Relaxed structures: Fm-3m NaCl(100) on R-3m Sr3V2O8(0001)

5 cells of NaCl(100) on 3 of Sr3V2O8(0001), with [001] along [1-210]; the film is strained by +4.4% and +0.5% in the plane and −0.8% along its normal. The learned potential PET-MAD placed the film on the substrate, for up to three pairs of terminations. DFT then relaxed up to 6 Å on each side of the interface, with the rest of the substrate held and the rest of the film rigid, and the same atoms of each slab alone.

The interface (35 Cl, 35 Na, 72 O, 27 Sr and 18 V atoms), relaxed in r2SCAN+rVV10:
187
Lattice="5.5787 0 0 -2.7894 14.4939 0 0 0 51.2" pbc="T T F"
Sr 5.482 0.011 6.864
Sr 2.693 4.842 6.864
Sr -0.097 9.674 6.864
O 2.416 0.122 7.105
O -0.373 4.954 7.105
O 2.416 9.785 7.105
O 4.235 2.178 7.293
O 1.446 7.01 7.293
O -1.344 11.841 7.293
O 1.511 2.726 7.493
O -1.278 7.558 7.493
O 1.511 12.389 7.493
V 2.739 1.606 7.876
V -0.05 6.438 7.876
V 2.739 11.269 7.876
O 2.981 4.674 9.143
O 0.192 9.505 9.143
O -2.598 14.337 9.143
Sr -0.165 3.414 9.281
Sr 2.624 8.245 9.281
Sr -0.165 13.076 9.281
O 2.885 1.289 9.549
O 0.095 6.12 9.549
O 2.885 10.952 9.549
V 5.573 0.002 10.822
V 2.784 4.833 10.822
V -0.006 9.664 10.822
O -0.07 1.635 11.317
O 2.719 6.466 11.317
O -0.07 11.297 11.317
O 1.397 3.991 11.354
O -1.392 8.823 11.354
O 1.397 13.654 11.354
O 4.156 4.078 11.489
O 1.367 8.909 11.489
O -1.423 13.741 11.489
Sr 2.789 1.61 11.961
Sr 0 6.442 11.961
Sr 2.789 11.273 11.961
Sr 0 3.221 13.381
Sr 2.789 8.052 13.381
Sr 0 12.883 13.381
O 1.395 0.806 13.979
O 4.183 0.806 13.979
O 2.789 3.22 13.979
O 1.394 5.637 13.979
O 4.185 5.637 13.979
O 0 8.051 13.979
O -1.395 10.468 13.979
O 1.395 10.468 13.979
O 2.789 12.883 13.979
V 0 0 14.564
V 2.789 4.831 14.564
V 0 9.663 14.564
O 0 3.221 15.791
O 2.789 8.052 15.791
O 0 12.883 15.791
Sr 2.789 1.61 16.027
Sr 0 6.442 16.027
Sr 2.789 11.273 16.027
O 0 0 16.263
O 2.789 4.831 16.263
O 0 9.663 16.263
V 0 3.221 17.49
V 2.789 8.052 17.49
V 0 12.883 17.49
O 2.789 0.001 18.075
O 1.395 2.415 18.075
O 4.183 2.415 18.075
O 0 4.832 18.075
O -1.394 7.247 18.075
O 1.394 7.247 18.075
O 2.789 9.664 18.075
O -1.395 12.078 18.075
O 1.395 12.078 18.075
Sr 0 0 18.673
Sr 2.789 4.831 18.673
Sr 0 9.663 18.673
Sr 2.789 1.61 20.093
Sr 0 6.442 20.093
Sr 2.789 11.273 20.093
O 1.313 13.665 20.536
O 1.271 4.084 20.585
O 1.548 8.922 20.564
O 0.105 1.588 20.681
O 2.818 6.436 20.749
O -1.239 8.751 20.749
O -0.081 11.229 20.746
O -1.47 13.618 20.696
O 4.08 3.932 20.758
V 2.858 8.071 21.25
V -0.031 12.869 21.221
V -0.03 3.197 21.253
O 3.361 1.583 22.47
O 2.441 11.454 22.514
O 0.203 6.41 22.58
Sr 2.436 4.824 22.739
Sr 2.581 14.342 22.667
Sr 0.341 9.556 22.77
O 0.242 3.266 22.924
O 2.655 8.254 22.923
O 0.119 13.061 22.897
V 2.892 1.574 24.101
V 2.832 11.332 24.174
O 1.404 0.805 24.328
V -0.165 6.36 24.252
O -1.249 10.564 24.412
O 3.759 6.019 24.586
O 2.784 3.16 24.73
O 0.064 7.918 24.911
O 2.952 12.875 24.862
O 4.068 0.738 25.036
O 0.82 5.209 25.022
O 1.627 10.433 25.009
Sr 3.123 8.378 25.248
Sr -0.097 12.974 25.186
Sr 0.153 2.781 25.262
Na 2.636 4.875 26.223
Na 1.193 10 27.47
Cl 1.218 0.884 27.593
Na 3.973 1.033 27.674
Cl 2.013 7.107 27.722
Cl -1.518 9.989 27.693
Cl 4.521 3.857 27.755
Na -0.631 6.563 27.864
Cl 0.99 12.726 27.887
Na -1.912 12.703 27.998
Na 1.351 1.251 30.426
Cl 1.379 9.835 30.441
Cl 4.139 1.093 30.473
Na 4.26 3.977 30.505
Cl 1.484 4.072 30.54
Cl -1.176 6.925 30.496
Na 1.622 6.902 30.529
Na -1.408 9.807 30.477
Cl -1.522 12.729 30.598
Na 1.256 12.718 30.608
Cl 1.419 1.135 33.28
Na 4.209 1.135 33.28
Na 1.419 4.034 33.28
Cl 4.209 4.034 33.28
Cl 1.419 6.932 33.28
Na 4.209 6.932 33.28
Cl -1.37 9.831 33.28
Na 1.419 9.831 33.28
Na -1.37 12.73 33.28
Cl 1.419 12.73 33.28
Na 1.419 1.135 36.035
Cl 4.209 1.135 36.035
Cl 1.419 4.034 36.035
Na 4.209 4.034 36.035
Na 1.419 6.932 36.035
Cl 4.209 6.932 36.035
Na -1.37 9.831 36.035
Cl 1.419 9.831 36.035
Cl -1.37 12.73 36.035
Na 1.419 12.73 36.035
Cl 1.419 1.135 38.79
Na 4.209 1.135 38.79
Na 1.419 4.034 38.79
Cl 4.209 4.034 38.79
Cl 1.419 6.932 38.79
Na 4.209 6.932 38.79
Cl -1.37 9.831 38.79
Na 1.419 9.831 38.79
Na -1.37 12.73 38.79
Cl 1.419 12.73 38.79
Cl 4.212 1.133 41.535
Cl 1.423 4.032 41.535
Cl 4.212 6.931 41.535
Cl 1.423 9.829 41.535
Cl -1.367 12.728 41.535
Na 1.432 1.142 41.565
Na 4.222 4.041 41.565
Na 1.432 6.94 41.565
Na -1.357 9.839 41.565
Na 1.432 12.738 41.565
Na 4.213 1.137 44.251
Na 1.424 4.035 44.251
Na 4.213 6.934 44.251
Na 1.424 9.833 44.251
Na -1.365 12.732 44.251
Cl 1.423 1.134 44.352
Cl 4.213 4.032 44.352
Cl 1.423 6.931 44.352
Cl -1.366 9.83 44.352
Cl 1.423 12.729 44.352

The strained slab of Fm-3m NaCl(100) alone (35 Cl and 35 Na atoms), relaxed in r2SCAN+rVV10:
70
Lattice="5.5787 0 0 -2.7894 14.4939 0 0 0 30.24" pbc="T T F"
Cl 1.427 1.137 6.804
Cl 4.216 4.035 6.807
Cl 1.426 6.929 6.807
Cl -1.362 9.829 6.802
Cl 1.427 12.729 6.809
Na 4.218 1.141 6.909
Na 1.425 4.035 6.907
Na 4.215 6.929 6.905
Na 1.425 9.834 6.91
Na -1.364 12.729 6.91
Na 1.426 1.133 9.579
Cl 4.213 1.137 9.62
Cl 1.425 4.037 9.62
Na 4.214 4.039 9.586
Na 1.426 6.935 9.586
Cl 4.213 6.941 9.622
Na -1.363 9.819 9.587
Cl 1.425 9.832 9.62
Cl -1.365 12.731 9.621
Na 1.424 12.733 9.587
Cl 1.421 1.142 12.365
Na 4.21 1.142 12.365
Na 1.421 4.04 12.365
Cl 4.21 4.04 12.365
Cl 1.421 6.939 12.365
Na 4.21 6.939 12.365
Cl -1.369 9.838 12.365
Na 1.421 9.838 12.365
Na -1.369 12.737 12.365
Cl 1.421 12.737 12.365
Na 1.421 1.142 15.12
Cl 4.21 1.142 15.12
Cl 1.421 4.04 15.12
Na 4.21 4.04 15.12
Na 1.421 6.939 15.12
Cl 4.21 6.939 15.12
Na -1.369 9.838 15.12
Cl 1.421 9.838 15.12
Cl -1.369 12.737 15.12
Na 1.421 12.737 15.12
Cl 1.421 1.142 17.875
Na 4.21 1.142 17.875
Na 1.421 4.04 17.875
Cl 4.21 4.04 17.875
Cl 1.421 6.939 17.875
Na 4.21 6.939 17.875
Cl -1.369 9.838 17.875
Na 1.421 9.838 17.875
Na -1.369 12.737 17.875
Cl 1.421 12.737 17.875
Cl 4.213 1.14 20.62
Cl 1.424 4.039 20.62
Cl 4.213 6.938 20.62
Cl 1.424 9.836 20.62
Cl -1.365 12.735 20.62
Na 1.434 1.149 20.651
Na 4.223 4.048 20.651
Na 1.434 6.947 20.651
Na -1.356 9.846 20.651
Na 1.434 12.745 20.651
Na 4.215 1.144 23.336
Na 1.425 4.043 23.336
Na 4.215 6.941 23.336
Na 1.425 9.84 23.336
Na -1.364 12.739 23.336
Cl 1.425 1.141 23.438
Cl 4.214 4.04 23.438
Cl 1.425 6.938 23.438
Cl -1.365 9.837 23.438
Cl 1.425 12.736 23.438
